Relaxed structures: amorphous SiO2/HfO2 with an oxide layer of 75% La and 25% Be

Each slab has the added oxide between SiO2 below and HfO2 above. Learned potentials melted, quenched and relaxed it. DFT then relaxed only its middle, for up to 12 steps.

A slab (Be2Hf24La6O107Si24), relaxed in r2SCAN:
163
Lattice="10.5 0 0 0 10.5 0 0 0 29" pbc="T T F"
O 4.412 6.795 5.332
O 7.144 5.593 5.433
O 6.762 8.245 5.471
O 9.366 8.758 5.48
O 7.743 0.365 5.665
O 1.712 7.989 5.662
Si 6.051 6.814 5.846
O 9.973 4.476 5.914
O 1.966 5.513 5.867
Si 2.872 6.86 6.052
Si 7.913 9.271 6.06
O 7.751 3.126 6.21
Si 8.308 4.665 6.236
O 5.55 1.588 6.341
Si 0.274 8.526 6.299
Si 7.18 1.645 6.54
Si 0.908 4.649 6.773
O 0.64 10.018 6.791
O 3.124 0.401 6.892
O 1.903 3.441 7.296
Si 4.538 0.977 7.459
O 5.881 6.712 7.458
O 10.245 7.582 7.499
O 8.402 5.485 7.634
O 3.268 7.054 7.63
O 7.734 9.245 7.709
Si 1.796 0.036 7.762
O 4.245 4.676 7.834
O 7.498 1.3 8.118
O 0.429 5.288 8.206
Si 4.544 6.226 8.216
Si 3.195 3.532 8.308
Si 9.655 6.299 8.284
O 5.365 10.351 8.309
O 4.045 2.17 8.417
O 1.057 1.199 8.656
Si 6.973 10.341 8.667
O 2.264 9.379 8.807
O 2.884 3.978 9.841
O 9.271 6.465 9.812
O 4.573 6.56 9.797
O 6.966 10.056 10.236
Si 1.169 1.249 10.327
Si 2.348 9.123 10.388
O 10.306 1.96 10.823
O 7.308 4.762 10.783
O 3.962 9.115 10.77
O 2.579 1.782 10.943
Si 8.111 6.17 10.854
O 7.029 7.389 10.854
O 2.228 7.561 10.937
O 5.158 2.996 11.012
Si 3.943 7.452 10.991
O 9.127 8.993 10.992
O 1.19 10.168 10.974
Si 3.48 3.179 11.148
Si 7.569 8.925 11.242
Si 6.554 3.576 11.674
O 7.665 2.303 11.79
Be 10.048 9.631 12.008
Si 9.326 1.991 12.143
O 8.793 6.3 12.337
O 4.438 6.99 12.426
O 3.209 3.866 12.552
O 9.392 0.457 12.758
O 7.018 9.098 12.766
O 0.042 8.504 13.019
O 6.216 4.2 13.124
O 9.716 3.035 13.243
Si 9.816 7.079 13.368
La 6.498 6.529 13.637
La 6.794 0.741 13.744
O 0.501 6.097 13.845
O 2.722 9.934 13.934
La 2.474 7.715 13.973
O 4.673 1.352 14.283
La 3.851 3.684 14.7
O 8.861 7.316 14.682
Si 3.249 0.671 14.814
O 2.301 2.018 14.787
O 4.671 7.033 15.097
La 9.975 9.72 15.334
La 0.045 2.864 15.38
O 7.874 0.734 15.666
O 0.931 7.974 15.704
O 1.646 4.759 15.847
O 9.104 4.692 15.921
O 6.15 5.079 15.937
Hf 0.031 6.168 15.951
O 3.44 0.246 16.364
O 0.543 0.801 16.422
Si 5.145 6.259 16.428
O 3.878 5.822 17.327
O 8.901 2.679 17.458
O 3.557 2.981 17.489
Hf 7.792 4.411 17.458
O 6.395 2.745 17.618
O 8.724 6.554 17.595
O 5.99 7.05 17.552
O 8.996 9.578 17.561
Hf 2.193 1.121 17.682
Hf 7.614 1.042 17.761
O 1.034 2.933 17.775
O 0.902 6.198 17.795
O 6.368 9.827 17.791
Hf 2.239 4.573 17.996
Hf 7.645 8.177 18.226
O 1.586 9.69 18.18
Be 2.224 8.488 18.865
O 3.787 0.98 19.096
Hf 4.927 2.864 19.056
O 3.728 8.209 19.082
Hf 10.118 2.768 19.219
O 8.965 4.538 19.173
Hf 10.314 9.825 19.222
O 8.996 0.978 19.293
O 6.226 4.762 19.328
Hf 4.845 6.319 19.278
Hf 10.081 6.301 19.291
Hf 4.989 9.895 19.27
O 3.679 4.627 19.523
O 0.994 1.144 19.659
O 6.265 1.133 19.663
O 0.971 4.577 19.724
O 9.033 8.113 19.658
O 1.06 7.966 19.752
O 6.262 8.067 19.777
O 10.361 2.841 21.338
O 10.359 6.34 21.338
O 10.359 9.841 21.338
O 5.107 2.843 21.362
O 5.106 6.342 21.361
O 5.106 9.841 21.362
O 2.389 2.835 21.547
O 7.634 2.844 21.546
O 2.388 6.337 21.545
O 7.633 6.341 21.547
O 2.389 9.837 21.548
O 7.631 9.842 21.548
Hf 1.274 1.086 21.826
Hf 6.519 1.093 21.843
Hf 1.274 4.586 21.823
Hf 6.519 4.592 21.844
Hf 1.273 8.087 21.823
Hf 6.519 8.091 21.844
Hf 3.854 2.835 22.945
Hf 9.111 2.841 22.926
Hf 3.853 6.336 22.943
Hf 9.111 6.34 22.926
Hf 3.854 9.836 22.945
Hf 9.11 9.84 22.926
O 5.149 1.09 23.318
O 10.402 1.091 23.294
O 5.149 4.59 23.32
O 10.404 4.588 23.294
O 5.149 8.087 23.319
O 10.403 8.091 23.293
O 2.706 1.085 23.366
O 7.963 1.094 23.361
O 2.706 4.586 23.361
O 7.964 4.593 23.362
O 2.706 8.085 23.362
O 7.964 8.091 23.36

A slab (Be2Hf24La6O107Si24), relaxed in r2SCAN:
163
Lattice="10.5 0 0 0 10.5 0 0 0 29" pbc="T T F"
O 4.008 6.889 5.276
O 0.987 2.714 5.414
O 1.86 5.415 5.402
O 1.375 8.033 5.46
O 0.278 0.039 5.606
O 5.607 4.732 5.646
O 6.736 7.254 5.661
O 9.162 8.438 5.814
Si 2.464 6.873 5.873
O 5.872 1.86 5.997
Si 0.933 4.253 6.035
Si 5.41 6.345 5.97
O 9.908 4.815 6.141
Si 0.179 8.973 6.113
Si 1.073 1.298 6.265
O 6.916 9.828 6.259
O 2.594 0.757 6.487
Si 6.163 3.413 6.463
O 7.766 3.491 6.482
Si 7.649 8.38 6.452
Si 6.219 0.589 6.994
Si 8.824 4.387 7.282
O 2.664 7.051 7.493
O 1.383 4.031 7.565
O 5.21 6.527 7.569
O 4.829 0.07 7.69
O 0.377 8.959 7.711
O 0.527 1.597 7.795
Si 3.307 0.58 7.942
O 5.564 3.476 7.964
O 8.032 5.595 7.961
O 7.292 1.156 8.106
O 7.77 8.082 8.062
Si 3.836 6.4 8.42
Si 0.557 3.048 8.544
O 9.531 3.603 8.522
O 3.46 4.846 8.542
O 3.392 2.081 8.564
Si 4.21 3.451 8.828
O 2.446 10.055 8.904
Si 7.981 6.808 8.993
Si 1.13 9.127 9.126
Si 7.416 1.249 9.71
O 4.168 7.194 9.804
O 9.28 7.16 9.835
O 1.387 7.627 9.825
O 6.775 6.461 10.009
O 1.149 2.979 10.054
O 6.432 0.001 10.217
O 8.93 0.907 10.161
O 0.297 9.752 10.333
O 6.989 2.561 10.482
O 4.476 3.53 10.456
O 0.25 5.268 10.497
Si 0.13 6.857 10.634
Si 5.475 6.942 10.775
Si 9.564 10.342 11.202
Si 1.049 4.091 11.26
O 8.364 9.187 11.431
Si 6.794 9.606 11.502
O 2.493 4.844 11.579
O 5.801 8.289 11.603
Si 4.041 4.423 11.75
O 4.897 5.85 11.807
O 0.234 7.302 12.172
La 2.612 8.004 12.322
O 3.352 10.073 12.439
O 10.041 0.407 12.583
La 6.322 2.322 12.611
O 0.423 3.629 12.636
O 6.504 10.441 12.835
O 4.445 3.728 13.115
O 7.135 4.197 13.75
Si 2.676 0.175 13.81
O 2.211 1.702 13.823
O 1.397 9.577 14.014
Be 10.378 10.323 13.999
O 3.901 7.363 14.211
La 9.254 7.094 14.252
Hf 0.647 2.824 14.49
La 5.729 9.113 14.586
O 7.7 1.844 14.744
O 6.899 7.077 14.69
O 9.103 9.412 14.658
La 5.338 5.446 14.924
Si 7.843 3.443 15.03
O 3.696 10.268 15.013
O 10.401 1.045 15.127
O 9.384 3.859 15.109
O 0.626 6.777 15.41
O 1.398 3.983 15.911
La 2.499 8.273 15.934
Hf 8.633 0.353 15.99
O 6.797 3.837 16.233
Be 1.124 5.536 16.32
O 6.657 10.373 16.298
O 2.272 6.261 17.343
O 4.7 5.212 17.455
O 10.413 5.353 17.511
O 9.289 9.6 17.524
O 9.505 1.791 17.579
O 4 9.084 17.624
O 1.686 1.751 17.737
O 4.682 1.817 17.851
Hf 0.5 3.478 17.948
O 1.306 8.88 17.921
Hf 5.671 3.574 17.985
Hf 5.626 10.252 18.096
Hf 0.485 0.228 18.28
Hf 0.474 7.051 18.404
O 6.64 8.59 18.536
O 2.129 3.859 19.032
O 7.236 0.518 19.116
O 7.245 3.546 19.065
Hf 3.401 5.585 19.109
Hf 3.16 1.928 19.266
Hf 8.292 9.137 19.325
Hf 8.456 2.112 19.408
Hf 3.033 8.858 19.422
O 1.969 0.193 19.643
O 9.541 7.529 19.635
O 10.016 3.4 19.687
O 4.501 3.746 19.717
O 1.863 7.049 19.739
O 4.455 0.11 19.787
O 9.737 0.262 19.829
O 4.365 7.259 19.769
O 3.296 1.981 21.45
O 8.546 1.984 21.439
O 8.55 5.486 21.436
O 8.546 8.995 21.436
O 3.296 5.48 21.45
O 3.292 8.988 21.451
O 0.578 1.985 21.642
O 5.824 1.982 21.644
O 0.578 5.482 21.638
O 5.824 5.485 21.636
O 0.575 8.987 21.643
O 5.822 8.985 21.637
Hf 4.707 0.234 21.933
Hf 9.962 0.237 21.924
Hf 4.711 3.733 21.93
Hf 9.963 3.733 21.921
Hf 4.71 7.234 21.931
Hf 9.965 7.234 21.919
Hf 2.048 1.982 23.036
Hf 7.301 1.983 23.026
Hf 2.047 5.48 23.034
Hf 7.3 5.485 23.021
Hf 2.046 8.984 23.037
Hf 7.299 8.985 23.022
O 3.344 0.233 23.412
O 8.595 0.237 23.399
O 3.344 3.729 23.406
O 8.595 3.736 23.392
O 3.345 7.232 23.406
O 8.597 7.237 23.389
O 0.9 0.235 23.457
O 6.154 0.232 23.455
O 0.9 3.734 23.457
O 6.155 3.737 23.452
O 0.902 7.231 23.452
O 6.156 7.236 23.45

A slab (Be2Hf24La6O107Si24), relaxed in r2SCAN:
163
Lattice="10.5 0 0 0 10.5 0 0 0 29" pbc="T T F"
O 7.545 0.778 5.189
O 10.329 0.141 5.305
O 1.851 8.677 5.417
O 4.796 1.503 5.533
O 2.401 5.958 5.635
O 2.276 0.732 5.683
O 6.737 3.185 5.701
Si 8.825 0.057 5.918
Si 6.364 1.635 5.946
O 4.416 7.71 5.918
O 8.548 8.969 5.913
Si 1.202 10.078 6.011
O 6.147 5.694 6.113
Si 2.773 7.508 6.071
O 2.776 3.269 6.193
Si 3.366 1.736 6.3
O 0.393 4.509 6.649
Si 2.027 4.667 6.603
Si 6.69 4.343 6.814
O 9.346 6.672 6.854
Si 5.548 6.995 6.875
Si 8.456 7.984 7.178
O 8.913 0.657 7.45
O 8.212 4.478 7.356
O 6.854 7.806 7.387
O 6.475 1.238 7.529
Si 9.656 5.201 7.465
O 0.888 9.844 7.601
O 2.497 7.604 7.67
O 3.584 1.217 7.816
O 5.593 3.934 7.956
O 2.55 5.073 8.091
O 4.798 6.534 8.235
Si 7.773 1.135 8.512
O 9.142 8.653 8.483
Si 3.217 6.475 8.581
Si 0.05 9.358 8.903
O 10.115 5.268 9.012
O 8.309 2.505 9.178
Si 4.016 0.908 9.337
O 0.716 7.989 9.44
Si 5.386 3.479 9.547
O 5.319 1.867 9.695
O 4.291 9.889 9.652
O 7.654 0.095 9.791
O 0.238 10.458 10.049
O 2.806 1.585 10.196
O 3.963 3.994 10.18
O 2.902 6.898 10.163
O 1.277 3.733 10.256
O 6.643 3.96 10.465
Si 0.074 4.78 10.461
Si 2.68 3.1 10.735
Si 8.05 3.16 10.659
Si 1.392 7.396 10.735
La 5.771 8.452 10.675
O 9.274 4.1 11.145
O 7.465 6.931 11.108
O 0.641 6.069 11.297
Si 7.871 0.303 11.462
Si 0.346 10.068 11.634
O 8.021 1.912 11.702
O 1.189 8.626 11.834
O 9.258 10.075 12.012
O 6.574 10.158 12.107
O 2.596 2.984 12.336
O 1.14 0.659 12.485
Si 7.177 6.756 12.672
O 5.738 7.558 12.872
Si 2.141 1.7 13.273
O 6.843 5.254 13.321
O 8.342 7.325 13.675
O 3.482 1.099 13.9
Be 9.397 6.387 14.373
O 1.26 2.349 14.473
O 9.226 4.867 14.472
O 7.416 2.922 14.618
Si 7.644 4.495 14.578
O 8.061 0.009 14.728
La 5.592 10.329 14.725
La 9.402 1.822 15.061
La 5.245 6.739 15.145
O 10.201 7.342 15.237
O 3.927 8.693 15.195
La 1.715 8.343 15.518
Hf 8.676 8.819 15.548
O 6.762 8.444 15.731
La 3.151 2.852 15.829
O 0.105 10.097 15.791
O 3.58 5.217 15.913
O 7.023 5.247 15.9
O 4.498 1.111 16.516
O 9.222 1.454 17.383
O 1.882 1.336 17.57
O 1.753 6.605 17.598
O 5.333 6.606 17.637
O 8.987 9.176 17.589
O 1.837 4.016 17.693
O 5.263 3.997 17.736
O 8.906 4.047 17.737
O 8.891 6.508 17.704
O 1.967 9.277 17.673
Hf 0.114 0.063 17.866
Hf 7.155 5.334 17.947
Hf 3.59 0.084 17.972
Hf 3.592 5.386 17.96
Hf 0.083 5.371 18.111
O 5.482 9.688 18.062
Be 6.675 10.428 18.772
O 6.943 1.45 18.979
Hf 8.851 2.565 19.081
Hf 1.825 2.661 19.231
Hf 5.377 7.973 19.221
Hf 8.861 7.95 19.206
O 3.734 1.565 19.307
Hf 5.386 2.782 19.276
Hf 1.858 7.935 19.256
O 3.599 6.842 19.418
O 7.092 6.82 19.414
O 0.116 1.519 19.451
O 0.113 6.769 19.549
O 7.121 4.006 19.638
O 0.136 9.316 19.61
O 0.147 4.051 19.668
O 3.568 4.082 19.685
O 3.553 9.318 19.703
O 7.225 9.345 19.726
O 5.372 2.904 21.349
O 8.874 2.906 21.347
O 1.864 8.156 21.344
O 5.373 8.154 21.344
O 8.883 8.156 21.344
O 1.871 2.905 21.352
O 1.871 0.183 21.539
O 5.372 0.18 21.54
O 8.874 0.183 21.536
O 1.869 5.43 21.54
O 5.37 5.429 21.541
O 8.871 5.432 21.536
Hf 0.119 4.313 21.832
Hf 3.618 4.315 21.834
Hf 7.122 4.316 21.831
Hf 0.122 9.564 21.829
Hf 3.619 9.569 21.828
Hf 7.125 9.567 21.826
Hf 1.871 1.649 22.934
Hf 8.874 1.65 22.93
Hf 5.372 1.651 22.931
Hf 1.868 6.903 22.928
Hf 5.371 6.902 22.928
Hf 8.873 6.902 22.927
O 0.117 2.942 23.306
O 3.621 2.944 23.307
O 7.123 2.944 23.302
O 0.122 8.193 23.307
O 3.617 8.195 23.296
O 7.124 8.194 23.296
O 0.121 0.499 23.357
O 3.621 0.503 23.355
O 7.123 0.502 23.354
O 0.118 5.75 23.356
O 3.62 5.755 23.356
O 7.122 5.754 23.355

A slab (Be2Hf24La6O107Si24), relaxed in r2SCAN:
163
Lattice="10.5 0 0 0 10.5 0 0 0 29" pbc="T T F"
O 6.318 6.711 5.246
O 3.939 5.173 5.269
O 8.316 8.392 5.425
O 1.421 1.264 5.5
O 9.181 1.003 5.566
O 1.202 4.577 5.564
O 3.978 0.631 5.701
O 5.67 9.144 5.733
O 0.269 9.429 5.701
O 8.992 4.563 5.763
O 10.44 6.802 5.772
O 6.534 1.057 5.925
Si 5.37 5.598 5.938
Si 6.825 8.054 6.007
Si 0.126 0.5 6.083
O 6.305 4.277 6.094
Si 9.786 8.22 6.131
Si 2.709 4.539 6.157
Si 10.389 5.257 6.245
Si 5.329 0.082 6.375
Si 2.78 1.459 6.369
O 3.137 3.019 6.454
Si 7.97 1.132 6.648
Si 7.769 4.099 6.753
O 8.038 2.604 7.283
O 4.993 6.322 7.338
O 2.613 5.385 7.541
O 7.034 8.044 7.636
O 0.086 0.824 7.696
O 9.595 8.329 7.746
O 8.042 10.459 7.759
O 2.591 0.856 7.87
O 10.423 5.112 7.88
O 5.168 0.045 7.998
O 7.86 4.992 8.102
Si 8.206 8.943 8.325
Si 3.793 6.082 8.382
Si 1.27 0.757 8.797
Si 9.235 4.966 8.972
O 3.557 7.467 9.213
Si 4.931 0.652 9.445
O 4.547 2.203 9.512
O 9.22 3.452 9.53
O 4.288 4.915 9.489
O 0.9 1.992 9.784
O 1.123 9.979 9.76
O 8.117 9.088 9.9
O 9.486 6.005 10.15
O 3.886 10.1 10.158
O 6.308 0.51 10.378
Si 4.287 3.568 10.448
O 8.974 1.069 10.529
Si 9.953 2.403 10.459
Si 3.674 8.447 10.518
Si 7.83 10.478 10.678
O 2.927 3.401 11.231
O 2.186 8.319 11.245
Si 1.237 9.683 11.374
O 5.508 3.444 11.59
O 4.812 8.308 11.622
O 10.231 2.999 11.907
La 0.299 6.468 11.922
O 10.26 9.101 11.867
O 7.679 9.912 12.209
O 1.906 0.283 12.314
La 5.149 10.294 12.652
Si 8.932 9.017 12.91
La 1.642 2.675 12.951
O 8.607 7.436 12.992
Si 5.734 3.549 13.216
O 2.111 5.358 13.268
O 6.881 4.629 13.53
O 4.275 3.966 13.871
O 10.121 5.324 13.927
O 5.879 2.075 13.981
O 1.172 7.773 13.986
Si 3.466 5.346 14.154
O 4.398 6.632 14.188
O 9.172 9.79 14.258
Hf 8.234 5.806 14.424
O 0.806 1.613 14.923
O 5.105 10.095 14.866
Hf 0.979 6.278 15.157
La 0.454 9.464 15.504
O 2.742 5.116 15.639
O 9.768 7.259 15.703
O 7.258 7.036 15.805
La 5.173 7.907 15.814
O 8.362 4.497 15.923
Hf 5.455 1.316 15.978
Si 0.424 1.973 16.421
O 2.062 7.658 16.602
O 3.595 1.372 16.681
O 9.317 1.85 16.827
O 0.683 3.48 16.971
O 1.04 0.697 17.275
O 5.503 2.915 17.35
Hf 8.565 7.302 17.342
O 6.538 0.395 17.381
O 9.131 9.272 17.435
La 3.353 4.008 17.612
Hf 9.08 3.95 17.587
O 10.084 5.821 17.652
O 4.628 6.285 17.666
O 4.239 9.326 17.783
Hf 8.687 0.52 18.307
Hf 2.777 0.558 18.327
Hf 3.021 7.735 18.3
O 7.715 5.522 18.469
O 6.857 7.97 18.459
O 7.987 2.671 18.784
O 2.307 5.925 18.945
O 1.893 9.29 19.043
O 2.199 2.339 19.11
Hf 6.121 2.287 19.198
Hf 5.941 6.06 19.178
Hf 5.818 9.522 19.19
Hf 0.454 5.94 19.39
O 10.089 0.297 19.74
O 7.22 0.409 19.714
O 4.571 0.751 19.651
O 10.405 3.981 19.732
O 5.097 4.159 19.672
O 4.687 7.721 19.844
O 10.198 7.775 19.77
Be 0.474 9.359 19.826
Be 0.974 2.771 19.914
O 0.751 2.383 21.433
O 6.001 2.384 21.435
O 0.752 5.893 21.43
O 6.002 5.889 21.434
O 0.753 9.391 21.431
O 6.002 9.39 21.434
O 3.474 2.394 21.628
O 8.723 2.394 21.628
O 3.474 5.893 21.629
O 8.723 5.893 21.627
O 3.474 9.392 21.627
O 8.726 9.392 21.628
Hf 4.59 0.643 21.917
Hf 9.84 0.643 21.915
Hf 4.588 4.144 21.921
Hf 9.837 4.145 21.917
Hf 4.589 7.644 21.918
Hf 9.84 7.643 21.915
Hf 2.004 2.39 23.017
Hf 7.254 2.39 23.019
Hf 2.003 5.892 23.016
Hf 7.254 5.892 23.019
Hf 2.003 9.391 23.017
Hf 7.255 9.391 23.018
O 0.71 0.643 23.389
O 3.151 0.642 23.441
O 5.961 0.643 23.39
O 8.402 0.642 23.441
O 0.711 4.144 23.386
O 3.151 4.142 23.444
O 5.961 4.142 23.392
O 8.402 4.144 23.444
O 0.71 7.644 23.389
O 3.151 7.642 23.442
O 5.961 7.646 23.39
O 8.403 7.641 23.443

A slab (Be2Hf24La6O107Si24), relaxed in r2SCAN:
163
Lattice="10.5 0 0 0 10.5 0 0 0 29" pbc="T T F"
O 1.486 5.811 5.087
O 2.027 2.975 5.343
O 1.448 0.438 5.38
O 0.643 8.482 5.443
O 9.312 0.175 5.761
O 3.98 1.221 5.758
O 10.128 4.132 5.84
Si 1.259 4.335 5.8
O 6.756 0.891 5.923
Si 1.515 7.2 5.996
O 5.111 9.277 6.004
Si 0.287 9.986 6.003
Si 2.407 1.551 6.076
O 3.102 7.544 6.21
Si 5.26 0.381 6.329
Si 8.188 0.898 6.736
Si 4.492 8.036 6.888
O 7.865 5.227 7.016
O 8.543 2.497 7.062
Si 9.067 4.085 7.095
O 5.612 6.841 7.083
O 1.867 4.511 7.303
O 0.76 6.857 7.402
O 0.387 9.993 7.626
O 2.063 1.444 7.707
O 5.217 0.581 7.929
Si 6.961 6.324 7.882
O 8.077 10.421 8.081
Si 0.943 5.465 8.223
O 10.018 4.666 8.346
O 7.754 7.709 8.315
O 4.125 8.691 8.344
Si 0.948 0.635 8.627
Si 7.767 9.149 9.047
Si 4.861 9.972 9.037
O 10.366 1.638 9.319
O 6.599 5.567 9.265
O 1.806 5.825 9.504
O 6.292 9.538 9.722
O 1.685 10.388 9.864
O 4.074 0.129 10.281
O 8.778 9.058 10.277
Si 7.252 5.409 10.76
Si 10.365 1.774 10.958
O 8.691 6.03 10.979
Si 2.172 6.106 11.045
O 7.231 3.789 11.149
Si 2.578 0.466 11.18
O 3.749 6.311 11.315
O 1.433 1.758 11.428
O 9.5 0.591 11.613
O 9.672 3.084 11.566
O 1.408 7.401 11.588
O 6.234 6.083 11.843
Si 8.982 9.572 11.811
La 5.908 0.888 11.895
O 1.513 4.883 11.859
Be 1.163 8.746 12.206
O 3.622 1.308 12.271
Si 4.78 5.58 12.349
Si 8.249 3.371 12.375
O 4.44 4.028 12.428
O 2.304 9.826 12.376
O 10.125 8.758 12.577
O 7.549 9.606 12.595
La 10.079 6.088 12.795
O 7.57 2.047 13.073
La 2.385 3.295 13.272
Be 3.439 0.163 13.447
O 8.598 4.415 13.513
O 4.999 10.29 13.77
O 4.704 6.24 13.882
O 0.285 1.628 14.546
O 1.091 4.924 14.479
La 6.574 8.812 14.639
O 2.838 0.89 14.749
O 0.583 7.438 14.946
La 8.587 1.545 15.189
O 4.078 3.934 15.23
Si 4.341 5.521 15.325
O 8.843 9.665 15.334
Si 1.364 6.086 15.516
Si 1.442 1.189 15.566
O 2.973 6.338 15.8
O 8.157 7.084 15.88
La 4.769 1.81 16.032
O 6.537 0.156 16.212
O 6.894 2.876 16.323
O 5.589 5.864 16.316
Hf 9.781 8.275 16.25
O 1.821 2.556 16.403
O 1.067 10.439 16.538
O 0.674 5.937 16.979
O 5.827 8.393 17.27
Hf 7.026 6.549 17.441
O 3.307 1.159 18.028
O 8.516 1.213 17.973
O 0.522 8.385 18.025
O 8.345 8.425 18.028
O 8.17 4.949 18.076
Hf 6.991 10.138 18.114
Hf 7.247 3.044 18.224
O 2.977 4.899 18.191
O 3.165 8.314 18.22
Hf 1.975 3.063 18.315
Hf 1.791 6.657 18.516
Hf 1.674 10.112 18.511
Si 4.766 8.238 18.556
O 6.008 1.408 18.666
O 0.801 1.478 18.845
O 5.726 4.002 18.968
O 0.453 4.037 19.064
O 5.299 6.77 19.058
O 5.293 9.605 19.311
Hf 9.542 1.158 19.742
Hf 4.258 5.019 19.736
Hf 9.393 4.986 19.741
Hf 9.506 8.275 19.722
Hf 4.304 1.065 19.758
O 0.19 6.599 19.763
O 0.176 9.932 19.943
O 3.252 2.982 20.059
O 8.444 3.033 20.076
O 8.133 10.108 20.087
O 2.842 6.441 20.234
O 8.189 6.664 20.19
O 2.86 10.26 20.189
O 4.145 1.323 21.842
O 9.392 1.332 21.83
O 4.149 4.825 21.839
O 9.393 4.83 21.833
O 4.149 8.317 21.845
O 9.396 8.326 21.834
O 1.618 1.318 22.026
O 6.864 1.333 22.034
O 1.618 4.817 22.027
O 6.866 4.835 22.038
O 1.622 8.316 22.033
O 6.867 8.329 22.037
Hf 2.734 3.069 22.319
Hf 7.98 3.082 22.318
Hf 2.736 6.566 22.323
Hf 7.982 6.581 22.323
Hf 2.735 10.069 22.324
Hf 7.979 10.082 22.317
Hf 0.145 1.32 23.414
Hf 5.396 1.327 23.427
Hf 0.146 4.818 23.417
Hf 5.395 4.828 23.429
Hf 0.147 8.318 23.418
Hf 5.397 8.325 23.431
O 1.294 3.066 23.84
O 4.102 3.077 23.796
O 6.545 3.079 23.849
O 9.352 3.077 23.79
O 1.291 6.565 23.841
O 4.099 6.569 23.804
O 9.35 6.576 23.796
O 1.29 10.068 23.841
O 4.098 10.075 23.803
O 6.541 10.079 23.846
O 9.349 10.081 23.788
O 6.544 6.581 23.855

A slab (Be2Hf24La6O107Si24), relaxed in r2SCAN:
163
Lattice="10.5 0 0 0 10.5 0 0 0 29" pbc="T T F"
O 3.78 10.468 5.111
O 1.109 0.936 5.19
O 9.047 0.356 5.4
O 6.567 9.819 5.37
O 8.426 7.992 5.528
Si 2.573 0.771 5.87
Si 8.095 9.594 5.902
Si 10.237 1.318 6.025
O 10.096 2.97 6.035
O 6.473 6.124 6.027
Si 5.128 10.182 6.035
O 3.135 2.263 6.209
O 8.878 5.301 6.274
Si 7.968 6.648 6.384
O 5.051 3.951 6.554
O 5.435 1.147 6.717
O 4.681 8.892 6.92
Si 4.541 2.48 7.005
Si 9.962 4.317 6.997
Si 5.628 5.337 7.177
O 0.673 5.413 7.276
O 2.347 10.496 7.306
O 8.275 9.634 7.515
O 10.433 0.871 7.579
O 2.32 7.533 7.695
O 4.578 6.407 7.785
Si 3.906 7.888 7.934
O 7.896 7.128 7.953
Si 0.96 6.769 8.17
O 10.276 7.886 8.158
Si 1.273 0.52 8.41
O 9.624 3.639 8.444
O 6.603 4.826 8.376
Si 8.754 8.41 8.466
O 4.354 2.448 8.612
O 1.854 1.884 9.101
O 4.278 8.364 9.442
O 0.609 5.892 9.592
O 1.078 9.938 9.612
Si 3.237 2.412 9.794
Si 10.012 4.634 9.778
Si 6.974 5.266 9.879
O 8.356 8.837 9.937
O 8.575 5.348 10.135
O 6.162 6.619 10.287
O 2.963 3.888 10.441
Si 4.779 7.383 10.669
O 3.822 1.446 10.905
O 0.04 3.632 10.92
O 6.404 4.095 10.867
O 3.574 6.342 10.944
Si 0.923 10.029 11.26
O 0.2 0.98 11.478
Si 8.599 8.919 11.527
Si 3.192 4.931 11.645
La 5.327 0.134 11.734
O 10.195 9.05 11.795
O 4.938 8.329 11.95
Si 0.302 2.495 12.056
O 2.209 9.654 12.112
O 7.778 10.166 12.146
O 8.088 7.571 12.217
Si 6.089 4.276 12.438
O 4.477 4.523 12.604
O 1.94 5.289 12.616
O 1.735 2.565 12.806
O 9.593 2.586 13.135
O 7.044 5.399 13.106
O 9.78 5.799 13.093
O 6.476 2.885 13.195
Si 8.294 6.43 13.328
Si 0.777 5.589 13.739
La 3.275 8.342 13.811
O 4.647 10.474 13.908
La 9.036 0.371 14.116
O 1.263 6.907 14.54
Be 9.889 3.165 14.589
Be 5.909 0.053 14.71
O 0.574 4.306 14.735
Si 6.847 2.893 14.805
O 8.202 7.054 14.817
La 2.34 2.473 14.899
O 4.904 7.365 15.028
O 6.756 1.308 15.144
O 6.907 9.512 15.242
O 0.189 1.855 15.326
O 8.336 3.377 15.255
O 10.445 9.623 15.354
O 5.613 3.653 15.53
Hf 6.496 7.643 16.061
La 10.116 7.407 16.331
O 2.38 0.548 16.492
Hf 0.341 0.358 16.915
O 8.852 0.928 17.016
O 7.002 5.91 17.02
Hf 7.071 0.002 17.172
Hf 5.781 4.503 17.305
O 8.323 8.675 17.317
O 5.693 8.842 17.533
O 5.367 1.054 17.645
La 9.123 3.348 17.771
O 4.104 5.331 17.752
O 10.195 5.475 17.808
O 0.582 2.14 18.035
O 0.363 9.064 18.034
Hf 3.522 0.258 18.151
O 6.798 3.18 18.435
O 3.278 8.913 18.775
O 3.473 2.187 18.907
O 7.243 10.371 19.189
Hf 8.784 8.977 19.34
O 1.973 0.351 19.572
Hf 5.437 2.091 19.587
Hf 3.613 5.55 19.622
O 1.993 6.834 19.558
Hf 5.654 8.785 19.613
O 2.032 4.268 19.675
Hf 0.396 5.572 19.661
Hf 1.47 2.321 19.775
O 7.301 7.783 19.773
Hf 1.449 8.882 19.751
O 4.781 0.203 20.141
O 10.06 3.693 20.071
O 10.065 7.432 20.12
O 4.777 3.899 20.197
O 4.644 7.156 20.223
O 9.961 10.411 20.182
O 0.762 1.998 21.798
O 6.015 1.998 21.804
O 0.766 5.494 21.797
O 6.015 5.5 21.805
O 0.764 8.995 21.798
O 6.018 8.995 21.803
O 3.49 2.001 22
O 8.736 1.999 21.992
O 3.488 5.502 21.999
O 8.738 5.502 21.991
O 3.487 9.002 22
O 8.739 8.999 21.992
Hf 4.604 0.251 22.292
Hf 9.853 0.251 22.28
Hf 9.852 3.75 22.278
Hf 4.604 3.752 22.289
Hf 9.854 7.25 22.279
Hf 4.602 7.253 22.291
Hf 2.017 1.999 23.385
Hf 7.269 1.998 23.386
Hf 2.016 5.498 23.385
Hf 7.271 5.5 23.386
Hf 2.014 8.999 23.386
Hf 7.272 8.996 23.386
O 0.723 0.249 23.753
O 5.978 0.249 23.761
O 8.419 0.248 23.808
O 3.163 0.25 23.815
O 3.164 3.75 23.813
O 8.417 3.75 23.805
O 0.723 3.75 23.753
O 5.976 3.752 23.761
O 0.722 7.25 23.753
O 3.162 7.25 23.814
O 8.419 7.248 23.809
O 5.976 7.254 23.761
